Relaxed surfaces of In2KScF6 (Fm-3m)

Miller indices refer to the conventional cell with roughly a = 9.0 Å. A slab's termination, or an adsorbate's site, needn't be the most stable one. Unless it was free, the lattice is the bulk crystal's, which may come from another functional.

A (111) slab (36 F, 12 In, 6 K and 6 Sc atoms), relaxed in r2SCAN with the first 22 atoms held:
60
Lattice="6.3682 0 0 0 11.03 0 0 0 31.1588" pbc="T T F"
K 0 3.677 12.98
K 3.184 9.192 12.98
In 3.184 1.838 14.279
In 0 7.353 14.279
F 0 1.641 14.419
F 1.763 4.695 14.419
F 4.605 4.695 14.419
F 3.184 7.156 14.419
F 1.421 10.21 14.419
F 4.947 10.21 14.419
Sc 0 0 15.579
Sc 3.184 5.515 15.579
F 1.421 0.82 16.74
F 4.947 0.82 16.74
F 3.184 3.874 16.74
F 1.763 6.335 16.74
F 4.605 6.335 16.74
F 0 9.389 16.74
In 0 3.677 16.879
In 3.184 9.192 16.879
K 3.184 1.838 18.179
K 0 7.353 18.179
K 0 10.886 8.209
In 0 4.151 8.617
F 0 8.385 8.7
F 1.7 1.387 9.195
F 4.668 1.387 9.195
In 3.184 9.044 9.334
F 1.302 5.811 9.609
F 5.066 5.811 9.609
F 3.184 3.652 10.151
Sc 0 7.25 10.297
Sc 3.184 1.687 10.447
F 1.647 8.268 10.917
F 4.721 8.268 10.917
F 3.184 10.715 10.885
In 3.184 5.562 11.404
F 1.791 1.902 12.01
F 4.577 1.902 12.01
In 0 0.237 12.123
F 0 6.302 12.09
In 0 10.793 19.036
F 0 4.728 19.068
F 1.791 9.128 19.149
F 4.577 9.128 19.149
In 3.184 5.468 19.754
F 1.647 2.762 20.242
F 4.721 2.762 20.242
F 3.184 0.315 20.274
Sc 3.184 9.343 20.712
Sc 0 3.78 20.862
F 3.184 7.378 21.008
F 1.302 5.219 21.55
F 5.066 5.219 21.55
In 3.184 1.986 21.825
F 1.7 9.643 21.964
F 4.668 9.643 21.964
F 0 2.645 22.459
In 0 6.879 22.541
K 0 0.144 22.95

A (111) slab (18 F, 6 In, 3 K and 3 Sc atoms), relaxed in r2SCAN with the first 10 atoms held:
30
Lattice="6.3682 0 0 -3.1841 5.515 0 0 0 29.8589" pbc="T T F"
In 0 3.677 12.98
F 1.763 1.018 13.119
F 4.605 1.018 13.119
F 3.184 3.479 13.119
Sc 3.184 1.838 14.279
F 3.184 0.197 15.44
F 1.763 2.659 15.44
F 4.605 2.659 15.44
In 0 0 15.579
K 0 3.677 16.879
In 0 0 8.153
F -1.519 2.8 8.16
F 1.519 2.8 8.16
F 0 5.431 8.16
Sc 0 3.677 9.169
In 3.184 1.838 9.642
F 0 2.098 10.415
F -1.367 4.466 10.415
F 1.367 4.466 10.415
K 0 0 11.653
In 3.184 1.838 17.57
F 0 1.755 18.63
F -1.665 4.638 18.63
F 1.665 4.638 18.63
Sc 0 0 19.756
In 0 3.677 20.265
F 1.41 0.814 20.875
F 4.958 0.814 20.875
F 3.184 3.887 20.875
K 3.184 1.838 22.131

A (210) slab (36 F, 12 In, 6 K and 6 Sc atoms), relaxed in r2SCAN with the first 24 atoms held:
60
Lattice="9.006 0 0 -4.503 10.069 0 0 0 29.224" pbc="T T F"
F 4.503 7.839 12.49
In 2.251 3.021 12.598
In 6.754 3.021 12.598
F 0 8.271 12.706
F 4.503 5.143 13.389
K 0 0 13.605
F 2.493 0 13.605
Sc 4.503 0 13.605
F 6.513 0 13.605
F 0 4.926 13.821
F 4.503 1.798 14.504
In -2.251 7.048 14.612
In 2.251 7.048 14.612
F 0 2.23 14.72
F 0 9.17 15.403
Sc 0 4.028 15.619
F 2.01 4.028 15.619
K 4.503 4.028 15.619
F 6.996 4.028 15.619
F 4.503 8.954 15.835
F 0 5.825 16.518
In 2.251 1.007 16.626
In 6.754 1.007 16.626
F 4.503 6.258 16.734
F -0.018 2.797 7.978
In 1.709 4.259 8.364
F 2.269 2.135 9.14
F -4.374 9.957 9.144
K 4.896 2.034 9.557
Sc 0.25 1.793 9.678
In 3.104 8.287 9.696
F 4.921 7.051 9.872
F 7.386 1.841 10.312
F 0.585 3.72 10.407
F 5.272 4.172 10.917
In -1.996 9.188 11.096
F 2.822 5.873 11.181
F 1.016 1.17 11.456
K 0.22 6.048 11.528
Sc 4.774 6.012 11.64
F 4.231 0.893 11.757
F -2.283 6.289 12.188
F 2.283 7.807 17.036
F 0.272 3.135 17.467
Sc 4.232 8.085 17.584
K -0.22 8.049 17.696
F 3.487 2.858 17.768
F -2.822 8.223 18.043
In 1.996 4.909 18.128
F 3.734 9.925 18.307
F 3.918 0.307 18.817
F 6.123 2.186 18.912
F 4.085 7.045 19.352
Sc 4.253 2.234 19.546
In 5.902 5.809 19.528
K -0.393 1.994 19.667
F 2.234 1.893 20.084
F 4.374 4.14 20.08
In -1.709 9.838 20.86
F 4.521 1.231 21.246
